Relaxed point defects in YAl2N3 (Cmc21)

Each is one defect in a periodic cell, named by the atoms that it adds and removes. Nearby atoms may have rearranged, and its site needn't be the most stable one. Unless it was free, the lattice is the bulk crystal's, which may come from another functional.

One interstitial Se atom (Al24N36SeY12, charge -2), loosely relaxed in r2SCAN:
73
Lattice="10.1261 0 0 0 0 10.2523 5.0631 -8.6059 5.1262" pbc="T T T"
N 3.173 -0.814 0.623
N 6.986 -0.817 0.622
Al 8.439 -3.874 2.431
Al 11.849 -3.87 2.43
Al 3.144 -1.136 2.483
Al 7.014 -1.139 2.484
Y 5.082 -4.022 2.579
Y 10.136 -0.928 2.587
N 5.078 -1.718 2.79
N 3.083 -4.915 3.159
N 7.079 -4.921 3.159
N 1.819 -2.165 3.155
N 8.333 -2.172 3.158
Al 8.31 -7.724 4.881
Al 11.978 -7.726 4.88
N 10.144 -7.219 4.987
Al 3.237 -4.761 5.032
Al 6.924 -4.764 5.031
Al 1.703 -1.941 5.026
Al 8.453 -1.944 5.027
Y 5.081 -7.353 5.117
Y 10.145 -4.841 5.127
Y 5.077 -1.743 5.186
N 5.082 -4.137 5.297
N 10.14 -1.109 5.309
N 3.065 -0.843 5.632
N 7.09 -0.846 5.631
N 7.123 -6.523 5.674
N 13.164 -6.522 5.673
N 12.01 -3.658 5.747
N 8.278 -3.662 5.751
Y 10.144 -7.978 7.154
Al 3.317 -0.896 7.473
Al 6.838 -0.896 7.472
Al 6.946 -6.648 7.559
Al 13.342 -6.644 7.559
Se 10.161 -5.582 7.67
Y 5.086 -4.039 7.667
Al 8.43 -3.672 7.688
Al 11.856 -3.67 7.687
N 5.077 -1.611 7.721
N 5.083 -7.191 7.815
Y 10.139 -1.133 7.789
N 8.051 -7.987 8.245
N 12.247 -7.993 8.247
N 3.093 -4.887 8.254
N 7.08 -4.894 8.259
N 2.17 -1.957 8.323
N 7.978 -1.962 8.321
N 10.138 -3.24 8.536
Al 8.382 -7.713 10.072
Al 11.904 -7.715 10.071
Al 3.277 -4.766 10.109
Al 6.886 -4.769 10.112
Al 1.744 -1.925 10.124
Al 8.415 -1.93 10.121
Y 5.079 -1.809 10.09
Y 10.143 -4.7 10.237
Y 5.078 -7.426 10.277
N 5.081 -4.103 10.401
N 10.143 -7.231 10.517
N 10.142 -1.02 10.502
N 7.098 -6.506 10.784
N 13.186 -6.503 10.784
N 8.177 -3.646 10.854
N 12.11 -3.644 10.851
Al 6.86 -6.633 12.648
Al 13.425 -6.63 12.649
Y 10.142 -6.936 12.785
N 5.079 -7.222 12.934
N 10.144 -4.664 12.936
N 8.106 -7.805 13.307
N 12.18 -7.805 13.306

One interstitial Se atom (Al24N36SeY12), loosely relaxed in r2SCAN:
73
Lattice="10.1261 0 0 0 0 10.2523 5.0631 -8.6059 5.1262" pbc="T T T"
N 3.147 -0.77 0.636
N 6.993 -0.778 0.615
Al 11.896 -3.888 2.431
Al 8.373 -3.866 2.458
Al 3.142 -1.101 2.499
Al 6.949 -1.033 2.483
Y 5.086 -3.936 2.577
Y 10.119 -1.074 2.57
N 5.053 -1.593 2.753
N 7.019 -4.955 3.129
N 3.142 -4.938 3.124
N 1.868 -2.181 3.149
N 8.218 -2.144 3.156
Al 8.278 -7.676 4.894
Al 11.971 -7.668 4.926
Al 3.319 -4.769 4.998
Al 6.858 -4.796 4.992
Al 8.398 -1.958 5.02
Al 1.738 -1.947 5.011
Y 5.056 -7.475 5.098
N 10.118 -7.093 5.066
Y 10.171 -4.735 5.186
Y 5.069 -1.675 5.176
N 5.095 -4.041 5.262
N 10.131 -1.233 5.312
N 7.039 -6.539 5.686
N 13.224 -6.51 5.674
N 8.198 -3.703 5.71
N 12.115 -3.659 5.709
N 3.046 -0.818 5.662
N 7.096 -0.8 5.65
Y 10.012 -7.847 7.208
Al 3.301 -0.884 7.503
Al 6.86 -0.872 7.502
Al 6.865 -6.696 7.57
Al 13.413 -6.64 7.557
Y 5.182 -3.933 7.638
Al 8.275 -3.696 7.587
Al 12.105 -3.648 7.58
Y 10.148 -1.196 7.743
N 5.06 -7.374 7.82
N 5.081 -1.559 7.756
Se 10.61 -5.498 7.903
N 10.092 -3.7 8.05
N 12.117 -7.855 8.235
N 3.298 -4.847 8.225
N 8.05 -7.946 8.283
N 7.088 -4.952 8.27
N 2.112 -1.982 8.33
N 8.038 -2.008 8.306
Al 8.354 -7.678 10.122
Al 11.884 -7.654 10.104
Al 3.341 -4.758 10.102
Al 6.855 -4.781 10.134
Al 8.342 -1.923 10.147
Y 5.068 -1.767 10.121
Al 1.794 -1.921 10.16
Y 5.065 -7.534 10.262
Y 10.108 -4.719 10.377
N 5.103 -4.023 10.433
N 10.133 -1.188 10.418
N 10.114 -7.16 10.589
N 7.027 -6.519 10.788
N 13.229 -6.499 10.769
N 12.1 -3.672 10.816
N 8.166 -3.651 10.853
Al 6.817 -6.677 12.645
Al 13.447 -6.667 12.641
N 5.067 -7.407 12.923
Y 10.13 -6.915 12.857
N 10.134 -4.601 12.958
N 8.1 -7.803 13.333
N 12.163 -7.79 13.35

One interstitial Se atom (Al24N36SeY12, charge +2), loosely relaxed in r2SCAN:
73
Lattice="10.1261 0 0 0 0 10.2523 5.0631 -8.6059 5.1262" pbc="T T T"
N 3.023 -0.762 0.549
N 7.034 -0.834 0.534
Al 11.892 -3.833 2.428
Al 6.864 -0.956 2.354
Al 3.224 -0.941 2.367
Al 8.303 -3.832 2.462
Y 10.076 -1.233 2.531
Y 5.026 -3.916 2.632
N 5.043 -1.607 2.564
N 10.107 -4.461 2.762
N 3.059 -5.005 3.103
N 1.973 -2.092 3.121
N 8.084 -2.096 3.149
N 6.968 -4.944 3.158
Y 5.085 -0.813 4.675
Al 3.193 -5.187 4.9
Al 1.757 -1.82 4.944
Al 8.337 -7.653 4.984
Al 11.858 -7.743 4.963
Al 6.859 -4.905 5.023
Al 8.26 -1.947 5.013
Y 10.114 -4.49 5.148
Y 5.08 -7.582 5.198
N 10.116 -6.891 5.241
N 10.103 -1.401 5.292
N 4.975 -4.645 5.388
N 8.093 -3.703 5.694
N 2.26 -3.639 5.673
Se 4.084 -3.026 5.662
N 3.008 -0.698 5.749
N 7.056 -0.724 5.721
N 13.137 -6.719 5.775
N 7.045 -6.587 5.754
Y 10.128 -6.78 7.596
Al 6.851 -6.745 7.612
Al 13.421 -6.749 7.624
Al 8.346 -3.844 7.558
Al 11.996 -3.828 7.638
Al 3.316 -0.901 7.627
Al 6.801 -0.944 7.582
N 10.196 -4.457 7.733
Y 10.116 -1.191 7.734
N 5.07 -7.512 7.883
Y 5.167 -3.932 7.931
N 5.071 -1.515 8.043
N 8.113 -2.13 8.241
N 8.239 -7.857 8.333
N 12.008 -7.853 8.322
N 3.156 -4.99 8.281
N 7.118 -5.025 8.328
N 2.011 -2.095 8.257
Al 8.319 -1.973 10.099
Al 1.775 -1.948 10.114
Al 8.257 -7.519 10.195
Al 12.009 -7.541 10.19
Al 3.33 -4.787 10.153
Al 6.84 -4.794 10.192
Y 5.076 -7.622 10.281
Y 10.117 -4.617 10.264
Y 5.02 -1.735 10.318
N 5.082 -4.052 10.417
N 10.109 -1.306 10.372
N 10.126 -6.975 10.453
N 13.338 -6.51 10.832
N 12.101 -3.686 10.821
N 6.929 -6.507 10.874
N 8.171 -3.686 10.852
Al 6.781 -6.694 12.735
Al 13.449 -6.746 12.687
Y 10.128 -6.817 12.902
N 5.054 -7.471 13.028
N 8.143 -7.766 13.389
N 12.099 -7.808 13.369

One interstitial Se atom (Al24N36SeY12, charge +4), loosely relaxed in r2SCAN:
73
Lattice="10.1261 0 0 0 0 10.2523 5.0631 -8.6059 5.1262" pbc="T T T"
N 7.06 -0.66 0.542
N 3.099 -0.767 0.608
Al 11.854 -3.789 2.269
Al 8.368 -3.776 2.443
Al 3.29 -0.924 2.449
Al 6.857 -0.835 2.407
Y 5.475 -3.729 2.49
Y 10.097 -1.128 2.615
N 5.092 -1.508 2.696
N 1.992 -2.144 3.077
N 8.093 -2.069 3.145
N 7.204 -4.992 3.218
Al 3.504 -4.674 4.417
Al 11.862 -7.642 4.847
Al 8.288 -7.651 5.001
Al 6.825 -4.814 5.026
Y 9.923 -4.578 4.959
Al 1.774 -2.011 4.958
Al 8.307 -1.965 5.023
N 5.094 -3.982 5.056
Y 5.05 -1.644 5.091
Y 5.023 -7.554 5.166
N 10.091 -6.918 5.167
N 13.214 -6.326 5.307
N 12.177 -3.894 5.328
N 10.136 -1.45 5.281
N 6.934 -6.56 5.731
N 2.971 -0.81 5.693
N 7.055 -0.799 5.684
N 8.095 -3.679 5.786
Se 12.252 -5.34 6.453
Al 6.859 -0.936 7.528
Al 6.799 -6.691 7.615
Y 5.119 -3.875 7.622
Al 8.33 -3.804 7.642
Al 3.252 -0.956 7.553
Y 10.061 -6.84 7.687
Y 10.132 -1.257 7.721
N 5.062 -1.592 7.772
N 3.079 -4.943 7.946
N 5.07 -7.425 8.024
N 10.118 -4.449 8.111
N 8.114 -7.815 8.3
N 12.055 -7.727 8.264
N 6.99 -4.94 8.267
N 2.007 -2.057 8.345
N 8.121 -2.063 8.298
Al 13.565 -6.74 8.501
Al 11.826 -3.805 8.607
Al 8.361 -7.678 10.144
Al 6.757 -4.764 10.104
Al 11.859 -7.711 10.154
Al 8.313 -1.885 10.154
Al 1.753 -1.807 10.198
Y 5.06 -1.642 10.186
Y 5.374 -7.746 10.405
Y 9.809 -4.788 10.403
N 5.035 -3.973 10.357
N 10.129 -7.068 10.46
N 13.415 -6.618 10.511
N 10.107 -1.222 10.477
N 11.976 -3.756 10.556
Al 3.431 -4.761 10.771
N 7.14 -6.449 10.867
N 7.97 -3.581 10.893
Al 13.522 -6.794 12.521
Al 6.883 -6.68 12.737
Y 10.051 -6.922 12.844
N 3.312 -4.871 12.798
N 5.106 -7.479 12.914
N 10.142 -4.502 12.856
N 12.122 -7.755 13.253
N 8.119 -7.869 13.409

One interstitial Se atom (Al24N36SeY12, charge -1, atomic moments summing to 0.8 μB), loosely relaxed in r2SCAN:
73
Lattice="10.1261 0 0 0 0 10.2523 5.0631 -8.6059 5.1262" pbc="T T T"
N 3.17 -0.797 0.631
N 6.987 -0.799 0.63
Al 8.418 -3.875 2.428
Al 11.867 -3.873 2.426
Al 3.157 -1.116 2.494
Al 6.999 -1.115 2.494
Y 5.081 -3.998 2.579
Y 10.138 -0.976 2.575
N 5.078 -1.684 2.784
N 3.1 -4.927 3.146
N 7.06 -4.931 3.147
N 1.843 -2.166 3.152
N 8.31 -2.17 3.154
Al 8.312 -7.702 4.897
Al 11.973 -7.702 4.899
N 10.142 -7.169 5.028
Al 3.261 -4.768 5.018
Al 6.901 -4.771 5.019
Al 1.721 -1.938 5.022
Al 8.437 -1.942 5.022
Y 5.079 -7.388 5.12
Y 10.145 -4.793 5.104
Y 5.078 -1.731 5.191
N 5.082 -4.113 5.286
N 10.141 -1.139 5.312
N 3.066 -0.832 5.649
N 7.091 -0.834 5.648
N 7.1 -6.523 5.678
N 13.185 -6.521 5.677
N 8.246 -3.664 5.734
N 12.043 -3.659 5.729
Y 10.138 -7.929 7.205
Al 3.31 -0.895 7.493
Al 6.848 -0.895 7.492
Al 6.926 -6.659 7.561
Al 13.361 -6.655 7.561
Al 8.348 -3.669 7.639
Al 11.942 -3.665 7.636
Se 10.175 -5.506 7.696
Y 5.088 -4.018 7.661
N 5.079 -1.605 7.746
N 5.081 -7.254 7.811
Y 10.141 -1.135 7.761
N 8.066 -7.966 8.259
N 12.225 -7.969 8.259
N 3.119 -4.891 8.252
N 7.059 -4.9 8.257
N 10.135 -3.428 8.34
N 2.136 -1.964 8.327
N 8.018 -1.967 8.326
Al 8.379 -7.7 10.09
Al 11.907 -7.701 10.089
Al 3.29 -4.767 10.112
Al 6.873 -4.77 10.116
Al 1.784 -1.909 10.147
Al 8.373 -1.911 10.146
Y 5.079 -1.795 10.113
Y 5.079 -7.45 10.264
Y 10.141 -4.728 10.298
N 5.082 -4.078 10.408
N 10.141 -1.094 10.448
N 10.143 -7.195 10.535
N 7.081 -6.506 10.786
N 13.202 -6.503 10.785
N 8.186 -3.649 10.838
N 12.1 -3.649 10.834
Al 6.85 -6.65 12.649
Al 13.433 -6.648 12.649
Y 10.142 -6.942 12.811
N 5.078 -7.296 12.934
N 10.143 -4.653 12.919
N 8.108 -7.806 13.325
N 12.176 -7.806 13.326

One interstitial Se atom (Al24N36SeY12, charge +1, atomic moments summing to 0.8 μB), loosely relaxed in r2SCAN:
73
Lattice="10.1261 0 0 0 0 10.2523 5.0631 -8.6059 5.1262" pbc="T T T"
N 7.064 -0.822 0.53
N 3.028 -0.799 0.55
Al 6.901 -0.952 2.342
Al 8.317 -3.827 2.448
Al 11.883 -3.841 2.442
Al 3.222 -0.952 2.372
N 5.066 -1.572 2.525
Y 10.111 -1.188 2.554
N 10.1 -4.516 2.735
Y 5.02 -3.905 2.667
N 3.066 -4.978 3.145
N 1.975 -2.103 3.131
N 8.119 -2.091 3.15
N 6.988 -4.934 3.16
Y 5.158 -0.752 4.622
Al 8.336 -7.709 4.965
Al 11.87 -7.737 4.957
Al 3.115 -5.062 4.987
Al 6.894 -4.925 5.03
Al 1.778 -1.931 4.993
Al 8.292 -1.931 5.026
Y 10.042 -4.594 5.106
Y 5.052 -7.491 5.197
N 10.108 -6.967 5.227
N 10.119 -1.317 5.292
N 5.038 -4.798 5.431
Se 4.404 -3.044 5.518
N 8.079 -3.68 5.715
N 12.06 -3.739 5.681
N 3.078 -0.758 5.711
N 7.098 -0.693 5.732
N 13.102 -6.676 5.785
N 7.099 -6.608 5.757
Y 10.128 -6.805 7.581
Al 6.853 -6.725 7.61
Al 13.402 -6.729 7.625
Al 8.325 -3.837 7.58
Al 11.916 -3.846 7.589
Al 3.321 -0.948 7.593
Al 6.815 -0.944 7.582
Y 10.118 -1.131 7.736
N 10.123 -4.524 7.815
N 5.063 -7.469 7.878
Y 5.11 -3.932 7.9
N 5.077 -1.498 8.06
N 1.985 -2.111 8.238
N 8.139 -2.109 8.245
N 8.23 -7.853 8.328
N 12.019 -7.857 8.341
N 3.107 -4.978 8.288
N 7.059 -5.001 8.323
Al 8.35 -1.954 10.1
Al 1.758 -1.949 10.103
Al 8.255 -7.563 10.197
Al 12.03 -7.522 10.211
Al 3.307 -4.761 10.159
Al 6.825 -4.781 10.186
Y 5.067 -7.59 10.28
Y 10.108 -4.64 10.262
Y 5.045 -1.735 10.318
N 5.065 -4.047 10.428
N 10.118 -1.249 10.382
N 10.133 -6.988 10.46
N 8.168 -3.675 10.84
N 12.071 -3.682 10.829
N 6.95 -6.507 10.868
N 13.331 -6.472 10.855
Al 6.787 -6.684 12.732
Al 13.448 -6.703 12.713
Y 10.119 -6.873 12.895
N 5.055 -7.423 13.028
N 8.121 -7.803 13.366
N 12.113 -7.801 13.367

One interstitial Se atom (Al24N36SeY12, charge +3, atomic moments summing to 0.7 μB), loosely relaxed in r2SCAN:
73
Lattice="10.1261 0 0 0 0 10.2523 5.0631 -8.6059 5.1262" pbc="T T T"
N 3.033 -0.752 0.532
N 6.998 -0.83 0.507
Al 6.858 -0.96 2.329
Al 3.223 -0.948 2.346
Al 11.909 -3.828 2.437
Al 8.288 -3.824 2.47
N 5.037 -1.646 2.511
Y 5.022 -3.947 2.583
Y 10.079 -1.259 2.552
N 10.107 -4.411 2.761
N 3.052 -5.021 3.135
N 1.994 -2.093 3.135
N 8.069 -2.088 3.144
N 6.954 -4.952 3.163
Y 5.079 -0.751 4.586
Al 3.216 -5.17 4.936
Al 11.839 -7.723 4.967
Al 8.349 -7.63 4.994
Al 6.87 -4.911 5.026
Al 8.244 -1.949 5.002
Al 1.779 -1.802 4.951
Y 5.081 -7.63 5.203
N 10.116 -6.84 5.249
Y 10.135 -4.427 5.15
N 10.107 -1.432 5.294
N 4.985 -4.586 5.424
N 8.096 -3.705 5.692
N 2.367 -3.582 5.715
Se 4.167 -2.967 5.677
N 3.03 -0.677 5.738
N 7.027 -0.727 5.697
N 13.153 -6.725 5.771
N 7.028 -6.594 5.758
Al 6.812 -0.951 7.538
Al 6.868 -6.782 7.616
Al 13.408 -6.777 7.627
Y 10.125 -6.723 7.601
Al 8.344 -3.846 7.555
Al 3.261 -0.87 7.607
N 10.209 -4.397 7.716
Al 12.018 -3.811 7.66
Y 10.099 -1.227 7.741
N 5.071 -7.516 7.895
N 5.032 -1.603 7.944
Y 5.181 -4.059 7.957
N 8.076 -2.141 8.244
N 8.271 -7.874 8.333
N 11.975 -7.862 8.318
N 7.157 -5.062 8.341
N 3.14 -5.017 8.292
N 2.011 -2.078 8.266
Al 8.294 -1.977 10.101
Al 1.777 -1.943 10.12
Al 8.267 -7.494 10.197
Al 11.992 -7.524 10.193
Al 3.318 -4.808 10.161
Al 6.857 -4.814 10.205
Y 5.069 -7.641 10.299
Y 10.118 -4.571 10.264
Y 5.006 -1.763 10.315
N 5.085 -4.077 10.39
N 10.097 -1.345 10.381
N 10.125 -6.927 10.452
N 12.125 -3.678 10.832
N 6.918 -6.521 10.891
N 13.335 -6.523 10.854
N 8.152 -3.683 10.864
Al 13.433 -6.769 12.71
Al 6.773 -6.709 12.749
Y 10.12 -6.751 12.903
N 5.044 -7.501 13.042
N 8.169 -7.757 13.395
N 12.045 -7.83 13.364
